Relaxed structures: Pca21 Bi2MoO6(110) on Cmce Bi2TeO6(110)

1 cell of Bi2MoO6(110) on 2 of Bi2TeO6(110), with [001] along [001]; the film is strained by +1.5% and −1.8% in the plane and +0.2% along its normal. The learned potential PET-MAD placed the film on the substrate, for up to three pairs of terminations. DFT then relaxed up to 6 Å on each side of the interface, with the rest of the substrate held and the rest of the film rigid, and the same atoms of each slab alone.

The interface (64 Bi, 16 Mo, 192 O and 16 Te atoms), relaxed in r2SCAN+rVV10:
288
Lattice="5.3732 0 0 0 17.3408 0 0 0 56" pbc="T T F"
O 2.069 2.258 7.264
O 2.069 10.928 7.264
Bi 0.202 5.498 8.26
Bi 0.202 14.168 8.26
O 2.377 4.639 8.607
O 2.377 13.309 8.607
O 1.411 7.132 8.74
O 1.411 15.803 8.74
O 4.197 7.064 8.832
O 4.197 15.734 8.832
Te 2.682 2.768 8.882
Te 2.682 11.439 8.882
O 4.456 3.376 9.5
O 4.456 12.046 9.5
Bi 5.365 0.052 9.594
O 3.104 1.069 9.589
Bi 5.365 8.723 9.594
O 3.104 9.739 9.589
O 1.537 2.81 10.435
Bi 2.726 6.433 10.35
O 1.537 11.48 10.435
Bi 2.726 15.103 10.35
O 0.316 5.338 10.546
O 0.316 14.008 10.546
Te 5.364 3.627 11.308
O 1.328 8.023 11.299
O 4.079 8.047 11.319
Te 5.364 12.298 11.308
O 1.328 16.694 11.299
O 4.079 16.717 11.319
O 4.959 1.91 11.892
O 4.959 10.581 11.892
Bi 2.761 0.972 12.118
Bi 2.761 9.643 12.118
O 3.84 4.432 12.227
O 3.84 13.102 12.227
O 1.137 3.815 12.836
O 1.137 12.485 12.836
Bi 0.07 7.273 13.014
Bi 0.07 15.944 13.014
O 2.293 6.258 13.307
O 2.293 14.928 13.307
O 1.343 0.172 13.876
O 4.03 0.208 13.864
Te 2.687 4.525 13.87
O 1.343 8.842 13.876
O 4.03 8.879 13.864
Te 2.687 13.196 13.87
O 3.08 2.793 14.433
O 3.08 11.463 14.433
Bi 5.321 1.828 14.747
Bi 5.321 10.499 14.747
O 4.03 5.36 15.008
O 4.03 14.03 15.008
O 1.343 4.52 15.281
O 1.343 13.19 15.281
Bi 2.635 8.051 15.543
Bi 2.635 16.722 15.543
O 0.393 7.087 15.856
O 0.393 15.757 15.856
O 1.343 1.001 16.426
O 4.03 1.037 16.414
Te 0 5.354 16.42
O 1.343 9.671 16.426
O 4.03 9.708 16.414
Te 0 14.025 16.42
O 4.98 3.622 16.983
O 4.98 12.292 16.983
Bi 2.739 2.657 17.297
Bi 2.739 11.328 17.297
O 4.03 6.189 17.558
O 4.03 14.859 17.558
O 1.343 5.349 17.831
O 1.343 14.019 17.831
Bi 0.052 0.21 18.092
Bi 0.052 8.88 18.092
O 2.293 7.916 18.406
O 2.293 16.586 18.406
O 1.343 1.83 18.975
O 4.03 1.866 18.963
Te 2.687 6.183 18.969
O 1.343 10.5 18.975
O 4.03 10.537 18.963
Te 2.687 14.854 18.969
O 3.08 4.451 19.533
O 3.08 13.121 19.533
Bi 5.321 3.486 19.846
Bi 5.321 12.157 19.846
O 4.03 7.018 20.108
O 4.03 15.688 20.108
O 1.343 6.178 20.381
O 1.343 14.848 20.381
Bi 2.635 1.039 20.642
Bi 2.635 9.709 20.642
O 0.393 0.074 20.956
O 0.393 8.745 20.956
O 1.343 2.659 21.525
O 4.03 2.695 21.513
Te 0 7.012 21.519
O 1.343 11.329 21.525
O 4.03 11.366 21.513
Te 0 15.683 21.519
O 4.98 5.28 22.082
O 4.98 13.95 22.082
Bi 2.731 4.314 22.4
Bi 2.718 12.975 22.365
O 1.497 6.971 22.785
O 4.18 7.833 22.843
O 1.527 15.653 22.773
O 4.215 16.475 22.876
Bi 0.054 1.865 23.167
Bi 0.037 10.541 23.216
O 2.408 0.933 23.366
O 2.335 9.576 23.512
O 1.318 12.175 24.034
O 1.299 3.502 24.056
O 4.009 3.516 24.058
Te 2.642 7.819 24.09
O 3.969 12.195 24.061
Te 2.649 16.552 24.068
O 3.014 6.078 24.667
O 2.954 14.85 24.798
Bi 5.313 5.143 24.916
Bi 5.28 13.851 24.978
O 0.993 16.801 25.053
O 1.046 7.806 25.224
O 3.711 0.049 25.499
O 3.703 8.566 25.539
Bi 2.619 2.718 25.733
Bi 2.575 11.361 25.657
O 0.262 10.393 25.793
O 0.199 1.793 26.242
O 1.347 4.344 26.625
O 4.045 4.353 26.6
Te 5.339 8.717 26.592
O 1.345 12.997 26.589
O 4 13.008 26.611
Te 5.328 17.302 26.622
O 5.22 15.455 26.963
O 5.178 6.996 27.345
Bi 2.658 14.594 27.44
Bi 2.694 5.966 27.53
O 1.668 9.018 27.582
O 1.66 0.027 27.677
O 4.401 9.559 27.993
O 4.412 0.278 28.233
Bi 5.311 3.509 28.215
O 2.956 2.462 28.296
Bi 5.277 12.23 28.335
O 2.779 11.296 28.898
Mo 2.579 0.833 29.066
O 4.042 5.148 29.128
Mo 2.591 9.472 29.111
O 1.308 13.855 29.128
O 1.347 5.171 29.179
O 3.977 13.858 29.175
O 3.102 7.726 29.502
Bi 5.24 6.814 29.936
O 1.205 1.408 30.017
O 2.918 16.617 30.041
Bi 5.191 15.55 30.11
O 1.223 9.538 30.227
O 3.859 1.643 30.655
O 3.871 9.878 30.808
O 0.304 11.948 30.797
Bi 2.488 13.027 30.762
Bi 2.551 4.431 30.935
O 0.354 3.487 31.448
O 4.065 6.055 31.686
O 1.301 14.69 31.695
Mo 5.239 1.718 31.762
O 1.379 6.067 31.786
Mo 5.253 10.42 31.772
O 3.988 14.737 31.77
O 0.248 17.248 31.906
Bi 2.505 16.33 32.494
O 0.325 8.808 32.58
Bi 2.566 7.718 32.699
O 1.771 11.012 32.701
O 1.765 1.79 32.878
O 4.462 11.19 33.155
O 4.454 1.943 33.337
Bi 5.248 5.25 33.348
O 3.049 4.165 33.431
Bi 5.189 13.992 33.537
O 2.948 13.058 34.138
Mo 2.558 2.573 34.258
O 4.044 6.902 34.273
Mo 2.558 11.251 34.276
O 1.284 15.598 34.264
O 1.356 6.926 34.355
O 3.971 15.627 34.364
O 3.055 9.481 34.58
Bi 5.244 8.555 35.097
O 1.178 3.192 35.174
O 2.95 1.063 35.266
Bi 5.174 17.295 35.302
O 1.18 11.295 35.384
O 3.864 3.457 35.841
Bi 2.493 14.806 35.923
O 0.262 13.69 35.96
Bi 2.564 6.205 36.119
O 3.865 11.559 36.053
O 0.365 5.269 36.644
Mo 5.243 3.502 36.948
O 4.045 7.825 36.866
O 1.29 16.471 36.863
O 1.355 7.852 36.952
Mo 5.247 12.182 36.964
O 3.966 16.499 36.96
O 0.262 1.692 37.085
Bi 2.494 0.77 37.688
O 0.361 10.593 37.802
Bi 2.553 9.503 37.883
O 1.762 12.833 37.897
O 1.763 3.565 38.078
O 4.456 12.966 38.348
O 4.446 3.692 38.526
Bi 5.247 7.034 38.537
O 3.046 5.937 38.62
Bi 5.186 15.773 38.732
O 2.948 14.839 39.337
O 1.284 0.037 39.462
Mo 2.558 4.353 39.457
O 4.044 8.682 39.471
Mo 2.558 13.031 39.475
O 3.971 0.066 39.562
O 1.356 8.706 39.553
O 3.055 11.261 39.778
Bi 5.244 10.335 40.295
O 1.178 4.973 40.373
Bi 5.174 1.734 40.5
O 2.95 2.844 40.464
O 1.18 13.076 40.583
O 3.864 5.237 41.039
Bi 2.493 16.587 41.121
O 0.262 15.471 41.159
Bi 2.564 7.985 41.318
O 3.865 13.34 41.252
O 0.365 7.05 41.842
O 1.29 0.911 42.062
Mo 5.243 5.283 42.146
O 4.045 9.606 42.064
O 3.966 0.938 42.158
O 1.355 9.632 42.151
Mo 5.247 13.963 42.162
O 0.262 3.473 42.283
Bi 2.494 2.55 42.886
O 0.361 12.373 43
O 1.78 14.711 43.022
Bi 2.553 11.284 43.081
O 1.747 5.327 43.461
O 4.464 14.749 43.538
O 2.986 7.77 43.627
O 4.423 5.494 43.708
Bi 5.221 8.796 43.734
Bi 5.209 0.194 43.953
Mo 2.515 14.735 44.637
O 1.33 1.745 44.685
Mo 2.583 6.327 44.678
O 4 1.798 44.783
O 3.982 10.409 44.751
O 1.316 10.479 44.801
O 2.979 12.96 44.779
O 3.088 16.458 44.847
Bi 5.261 12.207 45.503
O 1.261 7.028 45.553
O 1.066 14.72 45.629
Bi 5.227 3.506 45.749
O 4.042 7.506 45.844
O 3.079 5.004 45.985
Bi 2.61 1.159 46.428
Bi 2.617 10.032 46.516
O 0.198 17.108 46.5
O 3.866 14.432 46.703
O 1.328 2.783 47.179
O 4.048 11.547 47.236
O 1.462 11.873 47.181
O 3.92 2.811 47.281
Mo 4.999 6.999 47.323
O 0.451 5.334 47.413
Mo 5.145 15.644 47.431
O 0.556 8.348 47.855
Bi 2.519 4.374 47.962
Bi 2.815 13.118 48.152
O 1.09 14.773 48.252
O 3.725 6.785 48.479
O 4.2 16.247 48.715

The strained slab of Pca21 Bi2MoO6(110) alone (32 Bi, 16 Mo and 96 O atoms), relaxed in r2SCAN+rVV10:
144
Lattice="5.3732 0 0 0 17.3408 0 0 0 34.56" pbc="T T F"
O 3.843 8.917 6.753
O 4.35 1.092 7.029
O 1.59 10.394 7.244
Bi 5.269 12.05 7.339
Bi 0.171 3.447 7.532
O 2.154 16.826 7.598
Mo 2.917 9.518 8.048
O 2.215 2.485 8.085
Mo 3.062 0.832 8.166
O 4.143 5.013 8.223
O 1.36 5.038 8.328
O 1.235 13.289 8.32
O 4.027 13.601 8.26
O 4.205 10.717 8.773
O 2.51 8.052 8.982
Bi 0.071 15.127 8.986
Bi 0.083 6.673 9.067
O 4.967 2.8 9.498
O 4.009 0.303 9.643
Bi 2.833 4.332 9.753
O 1.429 0.783 9.927
O 1.635 10.436 9.854
Bi 2.811 12.953 9.992
O 4.965 8.704 10.643
O 4.071 6.038 10.703
O 5.095 12.196 10.702
O 1.375 14.684 10.696
O 4.077 14.762 10.728
Mo 0.104 1.485 10.798
O 1.368 6.094 10.805
Mo 0.181 10.426 10.842
Bi 2.872 7.644 11.538
O 3.634 2.319 11.788
Bi 2.86 16.382 11.752
O 5.079 0.041 11.855
O 3.6 10.436 11.947
O 0.933 2.487 12.015
Bi 0.152 13.905 12.432
O 0.916 10.431 12.457
O 2.277 12.782 12.516
Bi 0.214 5.287 12.615
O 2.429 4.348 13.209
Mo 2.818 2.54 13.347
O 4.092 6.887 13.335
Mo 2.819 11.203 13.329
O 1.333 15.532 13.344
O 1.406 6.916 13.435
O 4.02 15.556 13.426
O 2.321 0.77 13.65
O 4.198 11.823 14.245
Bi 0.133 17.185 14.168
O 2.427 9.693 14.337
Bi 0.203 8.584 14.373
O 4.197 2.585 14.455
O 1.512 12.087 14.912
O 5.114 4.98 15.031
Bi 2.884 6.096 14.993
O 1.512 2.849 15.124
Bi 2.813 14.835 15.19
O 5.011 13.9 15.715
O 4.086 7.761 15.934
O 1.331 16.456 15.937
Mo 0.13 3.472 16.035
O 1.41 7.788 16.03
Mo 0.134 12.132 16.018
O 4.021 16.482 16.023
O 5.115 10.322 16.155
Bi 2.883 9.4 16.759
O 5.016 1.882 16.873
Bi 2.823 0.793 16.953
O 3.614 4.123 16.968
O 3.613 12.196 17.149
O 0.92 4.256 17.419
O 0.931 12.322 17.597
Bi 0.129 15.664 17.608
O 2.33 14.568 17.691
Bi 0.191 7.062 17.803
O 2.429 6.128 18.407
Mo 2.818 4.321 18.546
O 4.092 8.668 18.533
Mo 2.819 12.983 18.528
O 1.333 17.312 18.542
O 1.406 8.697 18.633
O 4.02 17.337 18.624
O 2.321 2.551 18.849
Bi 0.133 1.625 19.366
O 4.198 13.603 19.443
O 2.427 11.474 19.535
Bi 0.203 10.365 19.571
O 4.197 4.365 19.653
O 1.512 13.867 20.11
O 5.114 6.76 20.229
Bi 2.884 7.876 20.192
O 1.512 4.629 20.322
Bi 2.813 16.615 20.389
O 5.011 15.68 20.913
O 1.331 0.895 21.135
O 4.086 9.541 21.132
O 4.021 0.922 21.222
Mo 0.13 5.252 21.233
O 1.41 9.569 21.229
Mo 0.134 13.913 21.217
O 5.115 12.103 21.354
Bi 2.883 11.181 21.957
O 5.016 3.662 22.071
O 3.596 6.001 22.093
Bi 2.823 2.573 22.152
O 3.63 13.958 22.531
O 0.913 6.038 22.609
O 2.391 16.4 22.698
Bi 0.156 0.085 22.805
O 0.953 14.124 22.778
Bi 0.168 8.824 23.024
Mo 2.861 6.024 23.708
Mo 2.794 14.957 23.748
O 1.395 1.698 23.822
O 2.397 4.25 23.85
O 4.047 10.376 23.756
O 4.061 1.768 23.872
O 2.289 7.747 23.918
O 1.377 10.428 23.854
Bi 0.115 3.497 24.574
O 4.116 15.658 24.624
O 4.311 6.009 24.699
Bi 0.15 12.137 24.82
O 1.334 16.136 24.915
O 2.298 13.634 25.056
Bi 2.766 9.79 25.499
Bi 2.759 1.321 25.587
O 5.179 8.398 25.571
O 1.511 5.721 25.774
O 4.049 11.413 26.25
O 1.328 2.836 26.307
O 3.915 3.163 26.252
O 1.457 11.441 26.352
Mo 0.378 15.629 26.394
Mo 0.231 6.933 26.502
O 4.926 13.964 26.484
O 4.821 16.978 26.926
Bi 2.858 13.004 27.033
Bi 2.562 4.407 27.223
O 4.286 6.063 27.323
O 1.652 15.415 27.55
O 1.177 7.537 27.786

The interface (64 Bi, 16 Mo, 192 O and 16 Te atoms), relaxed in r2SCAN+rVV10:
288
Lattice="5.3732 0 0 0 17.3408 0 0 0 56" pbc="T T F"
O 3.793 2.498 7.362
O 3.793 11.168 7.362
O 2.167 4.553 8.21
Bi 0.046 5.441 8.174
O 2.167 13.224 8.21
Bi 0.046 14.112 8.174
O 1.271 7.091 8.607
O 1.271 15.761 8.607
O 4.05 7.051 8.714
O 4.05 15.722 8.714
Te 2.697 2.815 8.777
Te 2.697 11.485 8.777
Bi 5.258 0.024 9.458
O 2.835 1.089 9.523
Bi 5.258 8.694 9.458
O 2.835 9.759 9.523
O 0.895 2.756 9.73
O 0.895 11.427 9.73
O 3.68 3.693 10.152
Bi 2.614 6.435 10.244
O 3.68 12.363 10.152
Bi 2.614 15.105 10.244
O 0.282 5.318 10.396
O 0.282 13.988 10.396
Te 5.331 3.627 11.229
O 1.255 8.027 11.171
O 3.987 8.032 11.208
Te 5.331 12.297 11.229
O 1.255 16.698 11.171
O 3.987 16.703 11.208
O 4.993 1.924 11.909
O 4.993 10.594 11.909
Bi 2.712 0.974 12.033
Bi 2.712 9.645 12.033
O 1.556 3.71 12.351
O 1.556 12.38 12.351
O 4.268 4.586 12.519
O 4.268 13.256 12.519
Bi 0.028 7.266 12.909
Bi 0.028 15.936 12.909
O 2.293 6.258 13.203
O 2.293 14.928 13.203
O 1.343 0.172 13.772
O 4.03 0.208 13.76
Te 2.687 4.525 13.766
O 1.343 8.842 13.772
O 4.03 8.879 13.76
Te 2.687 13.196 13.766
O 3.08 2.793 14.329
O 3.08 11.463 14.329
Bi 5.321 1.828 14.643
Bi 5.321 10.499 14.643
O 4.03 5.36 14.904
O 4.03 14.03 14.904
O 1.343 4.52 15.177
O 1.343 13.19 15.177
Bi 2.635 8.051 15.438
Bi 2.635 16.722 15.438
O 0.393 7.087 15.752
O 0.393 15.757 15.752
O 1.343 1.001 16.321
O 4.03 1.037 16.309
Te 0 5.354 16.315
O 1.343 9.671 16.321
O 4.03 9.708 16.309
Te 0 14.025 16.315
O 4.98 3.622 16.879
O 4.98 12.292 16.879
Bi 2.739 2.657 17.192
Bi 2.739 11.328 17.192
O 4.03 6.189 17.454
O 4.03 14.859 17.454
O 1.343 5.349 17.727
O 1.343 14.019 17.727
Bi 0.052 0.21 17.988
Bi 0.052 8.88 17.988
O 2.293 7.916 18.302
O 2.293 16.586 18.302
O 1.343 1.83 18.871
O 4.03 1.866 18.859
Te 2.687 6.183 18.865
O 1.343 10.5 18.871
O 4.03 10.537 18.859
Te 2.687 14.854 18.865
O 3.08 4.451 19.428
O 3.08 13.121 19.428
Bi 5.321 3.486 19.742
Bi 5.321 12.157 19.742
O 4.03 7.018 20.003
O 4.03 15.688 20.003
O 1.343 6.178 20.276
O 1.343 14.848 20.276
Bi 2.635 1.039 20.538
Bi 2.635 9.709 20.538
O 0.393 0.074 20.851
O 0.393 8.745 20.851
O 1.343 2.659 21.421
O 4.03 2.695 21.409
Te 0 7.012 21.415
O 1.343 11.329 21.421
O 4.03 11.366 21.409
Te 0 15.683 21.415
O 4.98 5.28 21.978
O 4.98 13.95 21.978
Bi 2.74 4.292 22.268
Bi 2.739 12.986 22.304
O 3.873 7.796 22.411
O 3.84 16.437 22.41
O 1.19 7.125 22.975
O 1.154 15.83 22.976
Bi 0.058 1.847 23.123
Bi 0.048 10.528 23.059
O 2.352 9.623 23.44
O 2.408 0.92 23.566
O 1.345 3.467 23.947
O 4.008 3.489 23.942
Te 2.732 7.863 23.966
O 1.303 12.15 23.974
O 4.006 12.164 23.954
Te 2.718 16.459 23.99
O 2.956 14.646 24.416
O 3.05 6.1 24.523
Bi 5.287 13.785 24.826
Bi 5.318 5.145 24.865
O 4.335 8.538 24.878
O 4.37 16.832 24.945
Bi 2.644 2.675 25.556
O 1.674 8.09 25.584
Bi 2.608 11.344 25.624
O 1.657 16.623 25.64
O 0.167 1.71 25.686
O 0.23 10.434 26.104
Te 0.043 0.018 26.498
O 1.406 4.303 26.515
O 4.054 4.294 26.478
Te 0.04 8.601 26.516
O 1.349 12.978 26.499
O 4.046 12.966 26.511
O 5.107 6.77 26.831
Bi 2.813 5.909 27.329
O 5.184 15.647 27.262
O 3.708 0.589 27.387
Bi 2.757 14.601 27.435
O 3.713 8.939 27.495
O 0.957 0.72 27.984
O 0.987 8.744 28.14
Bi 0.118 12.126 28.117
Bi 0.163 3.501 28.241
O 2.28 11.121 28.279
O 2.457 2.606 28.829
Mo 2.795 0.784 28.983
O 4.052 5.152 29.029
Mo 2.791 9.494 28.991
O 1.319 13.789 29.037
O 1.38 5.152 29.093
O 4.024 13.836 29.103
O 2.397 16.349 29.325
Bi 0.123 15.448 29.834
O 2.571 7.899 29.911
O 4.162 10.094 29.927
Bi 0.173 6.818 30.007
O 4.161 0.878 30.096
O 1.517 10.209 30.592
O 1.509 1.087 30.736
O 5.114 3.23 30.699
Bi 2.862 4.325 30.663
Bi 2.817 13.079 30.833
O 5.057 12.12 31.355
O 4.085 5.974 31.599
O 1.337 14.69 31.587
Mo 0.136 1.701 31.67
O 1.409 6.024 31.67
Mo 0.133 10.348 31.684
O 4.021 14.713 31.671
O 5.093 8.543 31.828
Bi 2.892 7.626 32.393
O 5.026 0.097 32.483
O 3.615 2.321 32.611
Bi 2.827 16.365 32.604
O 3.609 10.432 32.778
O 0.924 2.473 33.056
Bi 0.141 13.887 33.244
O 0.922 10.569 33.258
O 2.329 12.8 33.34
Bi 0.199 5.285 33.441
O 2.432 4.353 34.045
Mo 2.822 2.546 34.183
O 4.096 6.892 34.171
Mo 2.822 11.208 34.165
O 1.336 15.537 34.179
O 1.409 6.921 34.27
O 4.024 15.561 34.261
O 2.325 0.775 34.486
Bi 0.136 17.19 35.003
O 4.201 11.828 35.081
Bi 0.206 8.589 35.208
O 2.43 9.698 35.172
O 4.2 2.59 35.291
O 1.516 12.092 35.748
Bi 2.887 6.101 35.829
O 5.118 4.985 35.867
O 1.515 2.854 35.96
Bi 2.816 14.84 36.026
O 5.014 13.905 36.55
O 4.09 7.766 36.77
O 1.335 16.461 36.772
Mo 0.133 3.477 36.871
O 1.413 7.793 36.866
Mo 0.137 12.138 36.854
O 4.025 16.487 36.859
O 5.118 10.328 36.991
Bi 2.886 9.405 37.594
O 5.019 1.887 37.708
Bi 2.827 0.798 37.789
O 3.617 4.128 37.803
O 3.616 12.201 37.984
O 0.924 4.261 38.254
O 0.934 12.327 38.433
Bi 0.133 15.669 38.443
O 2.333 14.573 38.526
Bi 0.194 7.067 38.638
O 2.432 6.133 39.243
Mo 2.822 4.326 39.381
O 4.096 8.673 39.369
Mo 2.822 12.988 39.363
O 1.336 17.317 39.377
O 4.024 0.001 39.46
O 1.409 8.702 39.469
O 2.325 2.556 39.684
Bi 0.136 1.63 40.202
O 4.201 13.608 40.279
Bi 0.206 10.37 40.406
O 2.43 11.479 40.371
O 4.2 4.37 40.489
O 1.516 13.872 40.946
Bi 2.887 7.881 41.027
O 5.118 6.765 41.065
O 1.515 4.634 41.158
Bi 2.816 16.62 41.224
O 5.014 15.685 41.749
O 1.335 0.9 41.971
O 4.09 9.546 41.968
O 4.025 0.927 42.057
Mo 0.133 5.257 42.069
O 1.413 9.574 42.064
Mo 0.137 13.918 42.052
O 5.118 12.108 42.189
Bi 2.886 11.186 42.793
O 5.019 3.667 42.907
O 3.599 6.006 42.928
Bi 2.827 2.578 42.987
O 0.916 6.043 43.445
O 3.633 13.963 43.367
O 2.394 16.405 43.533
Bi 0.159 0.09 43.641
O 0.957 14.129 43.614
Bi 0.171 8.829 43.859
Mo 2.864 6.029 44.543
O 4.05 10.381 44.591
Mo 2.797 14.962 44.584
O 1.398 1.703 44.658
O 4.064 1.773 44.708
O 2.4 4.255 44.685
O 1.38 10.433 44.69
O 2.292 7.752 44.753
Bi 0.118 3.502 45.41
O 4.314 6.014 45.535
O 4.119 15.663 45.459
Bi 0.153 12.142 45.656
O 1.337 16.141 45.751
O 2.301 13.639 45.892
Bi 2.769 9.795 46.335
Bi 2.763 1.326 46.422
O 5.182 8.403 46.406
O 1.514 5.726 46.609
O 1.332 2.841 47.142
O 3.918 3.168 47.087
O 4.052 11.418 47.085
O 1.46 11.447 47.187
Mo 0.381 15.634 47.229
Mo 0.235 6.938 47.337
O 4.929 13.969 47.32
O 4.824 16.983 47.762
Bi 2.861 13.009 47.869
Bi 2.565 4.412 48.059
O 4.29 6.068 48.158
O 1.655 15.421 48.386
O 1.18 7.542 48.622
